Relaxed surfaces of Cu3Ge2Ir2 (Ibam)

Miller indices refer to the conventional cell with roughly a = 6.1 Å, b = 12.1 Å, c = 5.2 Å. A slab's termination, or an adsorbate's site, needn't be the most stable one. Unless it was free, the lattice is the bulk crystal's, which may come from another functional.

A (110) slab (12 Cu, 8 Ge and 8 Ir atoms), relaxed in r2SCAN with the first 12 atoms held:
28
Lattice="4.9601 0 0 2.48 6.6559 0 0 0 24.8356" pbc="T T F"
Ge 2.48 2.107 10.48
Cu 3.72 4.438 10.826
Cu 6.2 4.438 10.826
Ir 4.96 2.019 10.971
Ge 2.48 6.282 11.852
Ir 2.48 0.089 12.038
Ir 2.48 3.028 12.797
Ge 4.96 3.491 12.983
Ir 4.96 1.098 13.864
Cu 3.72 5.335 14.01
Cu 6.2 5.335 14.01
Ge 2.48 1.01 14.355
Ge 4.96 0.126 7.313
Ir 4.96 6.36 7.5
Cu 1.262 2.079 8.308
Cu 3.698 2.079 8.308
Ge 4.96 4.142 8.416
Ir 2.48 4.573 8.395
Cu 3.703 6.629 9.682
Cu 6.217 6.629 9.682
Cu 1.223 3.144 15.154
Cu 3.737 3.144 15.154
Ir 4.96 5.2 16.44
Ge 2.48 5.631 16.42
Cu 1.262 1.038 16.527
Cu 3.698 1.038 16.527
Ir 2.48 3.413 17.335
Ge 4.96 2.991 17.522
